Relaxed structures from a DFT study of CNMe adsorbed on bare Cu(111)

They can include metastable forms and reference structures, such as a clean host or a free molecule. Learned potentials proposed many of the starting structures, and made any amorphous part.

A slab (C2Cu64H3N), relaxed in r2SCAN+rVV10 with the first 32 atoms held:
70
Lattice="10.07 0 0 -5.035 8.7209 0 0 0 27" pbc="T T F"
Cu 0 1.454 5
Cu 2.518 1.454 5
Cu 5.035 1.454 5
Cu 7.553 1.454 5
Cu -1.259 3.634 5
Cu 1.259 3.634 5
Cu 3.776 3.634 5
Cu 6.294 3.634 5
Cu -2.518 5.814 5
Cu 0 5.814 5
Cu 2.518 5.814 5
Cu 5.035 5.814 5
Cu -3.776 7.994 5
Cu -1.259 7.994 5
Cu 1.259 7.994 5
Cu 3.776 7.994 5
Cu 1.259 0.727 7.056
Cu 3.776 0.727 7.056
Cu 6.294 0.727 7.056
Cu 8.811 0.727 7.056
Cu 0 2.907 7.056
Cu 2.518 2.907 7.056
Cu 5.035 2.907 7.056
Cu 7.553 2.907 7.056
Cu -1.259 5.087 7.056
Cu 1.259 5.087 7.056
Cu 3.776 5.087 7.056
Cu 6.294 5.087 7.056
Cu -2.518 7.267 7.056
Cu 0 7.267 7.056
Cu 2.518 7.267 7.056
Cu 5.035 7.267 7.056
Cu 2.479 0.016 9.098
Cu 4.999 0.018 9.104
Cu 7.519 0.017 9.098
Cu 10.031 0.044 9.128
Cu 1.222 2.199 9.094
Cu 3.742 2.201 9.098
Cu 6.259 2.201 9.095
Cu 8.781 2.197 9.099
Cu -0.033 4.375 9.096
Cu 2.469 4.374 9.112
Cu 4.998 4.385 9.093
Cu 7.526 4.372 9.11
Cu -1.296 6.558 9.093
Cu 1.228 6.564 9.097
Cu 3.742 6.559 9.093
Cu 6.254 6.56 9.097
Cu 2.5 1.46 11.117
Cu 4.991 1.476 11.136
Cu 7.482 1.46 11.114
Cu 3.735 3.658 11.127
Cu 6.241 3.659 11.126
Cu -2.568 5.842 11.133
Cu 2.475 5.842 11.135
Cu 4.987 5.838 11.135
Cu -0.045 5.857 11.118
Cu -3.82 8.013 11.134
Cu -1.302 8.012 11.134
Cu 1.211 8.015 11.137
Cu 3.725 8.01 11.133
Cu -0.048 1.463 11.223
Cu -1.319 3.672 11.168
Cu 1.224 3.67 11.167
C -0.024 2.861 12.587
N -0.059 3.11 13.764
H -0.097 5.148 14.098
C -0.085 4.21 14.668
H -0.974 4.149 15.296
H 0.796 4.178 15.31

A slab (C2Cu64H3N), relaxed in r2SCAN+rVV10 with the first 32 atoms held:
70
Lattice="10.07 0 0 -5.035 8.7209 0 0 0 27" pbc="T T F"
Cu 0 1.454 5
Cu 2.518 1.454 5
Cu 5.035 1.454 5
Cu 7.553 1.454 5
Cu -1.259 3.634 5
Cu 1.259 3.634 5
Cu 3.776 3.634 5
Cu 6.294 3.634 5
Cu -2.518 5.814 5
Cu 0 5.814 5
Cu 2.518 5.814 5
Cu 5.035 5.814 5
Cu -3.776 7.994 5
Cu -1.259 7.994 5
Cu 1.259 7.994 5
Cu 3.776 7.994 5
Cu 1.259 0.727 7.056
Cu 3.776 0.727 7.056
Cu 6.294 0.727 7.056
Cu 8.811 0.727 7.056
Cu 0 2.907 7.056
Cu 2.518 2.907 7.056
Cu 5.035 2.907 7.056
Cu 7.553 2.907 7.056
Cu -1.259 5.087 7.056
Cu 1.259 5.087 7.056
Cu 3.776 5.087 7.056
Cu 6.294 5.087 7.056
Cu -2.518 7.267 7.056
Cu 0 7.267 7.056
Cu 2.518 7.267 7.056
Cu 5.035 7.267 7.056
Cu 2.483 0.021 9.094
Cu 5.014 0.008 9.119
Cu 7.505 0.012 9.12
Cu 10.034 0.023 9.091
Cu 1.221 2.198 9.09
Cu 3.741 2.198 9.097
Cu 6.259 2.199 9.1
Cu 8.777 2.201 9.097
Cu -0.034 4.39 9.107
Cu 2.479 4.388 9.105
Cu 5.001 4.379 9.101
Cu 7.516 4.377 9.101
Cu -1.283 6.558 9.109
Cu 1.225 6.561 9.071
Cu 3.732 6.562 9.108
Cu 6.259 6.563 9.094
Cu -0.045 1.481 11.133
Cu 2.47 1.482 11.131
Cu 4.99 1.483 11.134
Cu 7.509 1.486 11.132
Cu 1.212 3.636 11.121
Cu -1.309 3.655 11.136
Cu 3.736 3.654 11.133
Cu 6.249 3.659 11.138
Cu -2.569 5.838 11.129
Cu 4.998 5.837 11.129
Cu -3.823 8.022 11.129
Cu -1.333 8.035 11.124
Cu 3.758 8.036 11.119
Cu -0.058 5.825 11.165
Cu 2.485 5.826 11.16
Cu 1.219 8.029 11.225
C 1.195 6.628 12.587
N 1.228 6.366 13.761
H 1.244 4.33 14.093
C 1.263 5.267 14.664
H 0.401 5.311 15.33
H 2.172 5.314 15.265

A slab (C2Cu64H3N), relaxed in r2SCAN+rVV10 with the first 32 atoms held:
70
Lattice="10.07 0 0 -5.035 8.7209 0 0 0 27" pbc="T T F"
Cu 0 1.454 5
Cu 2.518 1.454 5
Cu 5.035 1.454 5
Cu 7.553 1.454 5
Cu -1.259 3.634 5
Cu 1.259 3.634 5
Cu 3.776 3.634 5
Cu 6.294 3.634 5
Cu -2.518 5.814 5
Cu 0 5.814 5
Cu 2.518 5.814 5
Cu 5.035 5.814 5
Cu -3.776 7.994 5
Cu -1.259 7.994 5
Cu 1.259 7.994 5
Cu 3.776 7.994 5
Cu 1.259 0.727 7.056
Cu 3.776 0.727 7.056
Cu 6.294 0.727 7.056
Cu 8.811 0.727 7.056
Cu 0 2.907 7.056
Cu 2.518 2.907 7.056
Cu 5.035 2.907 7.056
Cu 7.553 2.907 7.056
Cu -1.259 5.087 7.056
Cu 1.259 5.087 7.056
Cu 3.776 5.087 7.056
Cu 6.294 5.087 7.056
Cu -2.518 7.267 7.056
Cu 0 7.267 7.056
Cu 2.518 7.267 7.056
Cu 5.035 7.267 7.056
Cu 2.494 0.016 9.11
Cu 5.005 0.017 9.099
Cu 7.495 0.012 9.129
Cu 10.034 0.024 9.096
Cu 1.22 2.199 9.093
Cu 3.741 2.2 9.095
Cu 6.263 2.2 9.098
Cu 8.778 2.2 9.093
Cu -0.036 4.395 9.111
Cu 2.482 4.38 9.098
Cu 5.002 4.383 9.104
Cu 7.517 4.375 9.097
Cu -1.288 6.561 9.096
Cu 1.225 6.563 9.094
Cu 3.743 6.566 9.098
Cu 6.26 6.564 9.093
Cu -0.045 1.482 11.135
Cu 2.47 1.486 11.126
Cu 4.994 1.51 11.114
Cu 7.514 1.489 11.133
Cu -1.304 3.656 11.135
Cu 1.217 3.656 11.126
Cu 3.735 3.66 11.136
Cu 6.252 3.664 11.137
Cu -2.577 5.83 11.118
Cu 2.503 5.825 11.117
Cu 4.998 5.842 11.134
Cu -3.826 8.023 11.132
Cu 3.738 8.022 11.134
Cu -0.049 5.824 11.165
Cu -1.322 8.026 11.168
Cu 1.226 8.031 11.223
C 0.029 7.307 12.586
N -0.207 7.208 13.763
H -1.961 6.166 14.086
C -1.171 6.668 14.66
H -0.691 5.955 15.331
H -1.605 7.471 15.258

A slab (C2Cu64H3N), relaxed in r2SCAN+rVV10 with the first 32 atoms held:
70
Lattice="10.07 0 0 -5.035 8.7209 0 0 0 27" pbc="T T F"
Cu 0 1.454 5
Cu 2.518 1.454 5
Cu 5.035 1.454 5
Cu 7.553 1.454 5
Cu -1.259 3.634 5
Cu 1.259 3.634 5
Cu 3.776 3.634 5
Cu 6.294 3.634 5
Cu -2.518 5.814 5
Cu 0 5.814 5
Cu 2.518 5.814 5
Cu 5.035 5.814 5
Cu -3.776 7.994 5
Cu -1.259 7.994 5
Cu 1.259 7.994 5
Cu 3.776 7.994 5
Cu 1.259 0.727 7.056
Cu 3.776 0.727 7.056
Cu 6.294 0.727 7.056
Cu 8.811 0.727 7.056
Cu 0 2.907 7.056
Cu 2.518 2.907 7.056
Cu 5.035 2.907 7.056
Cu 7.553 2.907 7.056
Cu -1.259 5.087 7.056
Cu 1.259 5.087 7.056
Cu 3.776 5.087 7.056
Cu 6.294 5.087 7.056
Cu -2.518 7.267 7.056
Cu 0 7.267 7.056
Cu 2.518 7.267 7.056
Cu 5.035 7.267 7.056
Cu 2.492 0.012 9.109
Cu 4.995 0.011 9.112
Cu 7.519 0.02 9.091
Cu 10.036 0.019 9.092
Cu 1.224 2.2 9.098
Cu 3.742 2.2 9.1
Cu 6.261 2.199 9.095
Cu 8.777 2.198 9.091
Cu -0.039 4.395 9.118
Cu 2.484 4.379 9.1
Cu 5 4.379 9.1
Cu 7.522 4.388 9.11
Cu -1.292 6.559 9.071
Cu 1.209 6.557 9.118
Cu 3.741 6.561 9.098
Cu 6.269 6.556 9.107
Cu -0.043 1.476 11.133
Cu 2.471 1.482 11.135
Cu 4.992 1.487 11.13
Cu 7.51 1.478 11.133
Cu -1.305 3.626 11.119
Cu 1.22 3.655 11.134
Cu 3.732 3.658 11.138
Cu 6.243 3.652 11.13
Cu 2.479 5.836 11.134
Cu 4.986 5.838 11.135
Cu -3.841 8.03 11.126
Cu 1.242 8.037 11.121
Cu 3.735 8.019 11.133
Cu -2.579 5.828 11.166
Cu -0.04 5.838 11.218
Cu -1.302 8.037 11.172
C -1.263 6.538 12.588
N -1.467 6.64 13.768
H -3.248 7.585 14.199
C -2.415 7.099 14.723
H -2.789 6.255 15.304
H -1.942 7.808 15.403

A slab (C2Cu64H3N), relaxed in rev-vdW-DF2 with the first 32 atoms held:
70
Lattice="10.204 0 0 -5.102 8.8369 0 0 0 27.3591" pbc="T T F"
Cu 0 1.473 5.066
Cu 2.551 1.473 5.066
Cu 5.102 1.473 5.066
Cu 7.653 1.473 5.066
Cu -1.276 3.682 5.066
Cu 1.276 3.682 5.066
Cu 3.826 3.682 5.066
Cu 6.378 3.682 5.066
Cu -2.551 5.891 5.066
Cu 0 5.891 5.066
Cu 2.551 5.891 5.066
Cu 5.102 5.891 5.066
Cu -3.826 8.1 5.066
Cu -1.276 8.1 5.066
Cu 1.276 8.1 5.066
Cu 3.826 8.1 5.066
Cu 1.276 0.737 7.15
Cu 3.826 0.737 7.15
Cu 6.378 0.737 7.15
Cu 8.928 0.737 7.15
Cu 0 2.946 7.15
Cu 2.551 2.946 7.15
Cu 5.102 2.946 7.15
Cu 7.653 2.946 7.15
Cu -1.276 5.155 7.15
Cu 1.276 5.155 7.15
Cu 3.826 5.155 7.15
Cu 6.378 5.155 7.15
Cu -2.551 7.364 7.15
Cu 0 7.364 7.15
Cu 2.552 7.364 7.15
Cu 5.102 7.364 7.15
Cu 2.531 0.015 9.228
Cu 5.074 0.016 9.217
Cu 7.596 0.01 9.248
Cu 10.17 0.024 9.214
Cu 1.239 2.227 9.212
Cu 3.793 2.228 9.213
Cu 6.35 2.228 9.216
Cu 8.898 2.228 9.211
Cu 2.518 4.436 9.216
Cu 5.071 4.439 9.223
Cu 7.62 4.432 9.215
Cu -0.034 4.453 9.23
Cu -1.302 6.647 9.213
Cu 1.243 6.649 9.212
Cu 6.346 6.65 9.211
Cu 3.796 6.652 9.215
Cu -0.04 1.499 11.283
Cu 2.508 1.503 11.275
Cu 5.065 1.529 11.259
Cu 7.619 1.506 11.28
Cu -1.316 3.702 11.283
Cu 1.239 3.703 11.276
Cu 3.789 3.706 11.284
Cu 6.34 3.711 11.287
Cu -2.607 5.905 11.264
Cu -0.046 5.899 11.312
Cu 2.542 5.9 11.262
Cu 5.069 5.918 11.283
Cu -3.872 8.128 11.281
Cu -1.336 8.131 11.315
Cu 3.792 8.126 11.282
Cu 1.249 8.137 11.371
C 0.026 7.4 12.732
N -0.181 7.312 13.921
H -1.943 6.307 14.357
C -1.1 6.795 14.88
H -0.592 6.064 15.525
H -1.479 7.611 15.511

A slab (C2Cu64H3N), relaxed in vdW-DF2 with the first 32 atoms held:
70
Lattice="10.6168 0 0 -5.3084 9.1944 0 0 0 28.4661" pbc="T T F"
Cu 0 1.533 5.271
Cu 2.655 1.533 5.271
Cu 5.308 1.533 5.271
Cu 7.963 1.533 5.271
Cu -1.327 3.831 5.271
Cu 1.327 3.831 5.271
Cu 3.981 3.831 5.271
Cu 6.636 3.831 5.271
Cu -2.655 6.13 5.271
Cu 0 6.13 5.271
Cu 2.655 6.13 5.271
Cu 5.308 6.13 5.271
Cu -3.981 8.428 5.271
Cu -1.327 8.428 5.271
Cu 1.327 8.428 5.271
Cu 3.981 8.428 5.271
Cu 1.327 0.766 7.439
Cu 3.981 0.766 7.439
Cu 6.636 0.766 7.439
Cu 9.289 0.766 7.439
Cu 0 3.065 7.439
Cu 2.655 3.065 7.439
Cu 5.308 3.065 7.439
Cu 7.963 3.065 7.439
Cu -1.327 5.363 7.439
Cu 1.327 5.363 7.439
Cu 3.981 5.363 7.439
Cu 6.636 5.363 7.439
Cu -2.655 7.662 7.439
Cu 0 7.662 7.439
Cu 2.655 7.662 7.439
Cu 5.308 7.662 7.439
Cu 2.625 0.02 9.573
Cu 5.302 0.004 9.622
Cu 7.911 0.003 9.632
Cu 10.591 0.019 9.575
Cu 1.299 2.314 9.582
Cu 3.951 2.313 9.574
Cu 6.612 2.312 9.582
Cu 9.268 2.314 9.576
Cu -0.024 4.607 9.574
Cu 2.626 4.609 9.575
Cu 5.282 4.612 9.586
Cu 7.936 4.612 9.587
Cu -1.35 6.911 9.58
Cu 1.299 6.935 9.625
Cu 3.955 6.912 9.581
Cu 6.61 6.912 9.585
Cu -0.021 1.551 11.741
Cu 2.623 1.552 11.737
Cu 5.265 1.594 11.708
Cu 7.955 1.588 11.716
Cu -1.353 3.846 11.746
Cu 1.301 3.841 11.741
Cu 3.953 3.846 11.746
Cu 6.608 3.857 11.746
Cu -2.69 6.142 11.747
Cu -0.054 6.105 11.706
Cu 2.655 6.108 11.71
Cu 5.29 6.141 11.745
Cu -4.01 8.446 11.746
Cu -1.406 8.438 11.704
Cu 3.999 8.442 11.715
Cu 1.314 8.447 11.883
C 1.104 8.382 13.805
N 0.901 8.32 14.956
C 0.502 8.199 16.324
H -0.561 7.96 16.367
H 1.073 7.403 16.802
H 0.686 9.139 16.843

The free adsorbate (C2H3N), relaxed in rev-vdW-DF2:
6
C2H3N
C 2.095 -0.069 0.249
N 0.929 -0.031 0.111
C -0.478 0.016 -0.057
H -0.781 -0.67 -0.858
H -0.975 -0.281 0.876
H -0.789 1.035 -0.32

The free adsorbate (C2H3N), relaxed in vdW-DF2:
6
C2H3N
C 2.101 -0.069 0.249
N 0.938 -0.031 0.112
C -0.487 0.016 -0.058
H -0.784 -0.665 -0.853
H -0.977 -0.279 0.869
H -0.792 1.028 -0.319
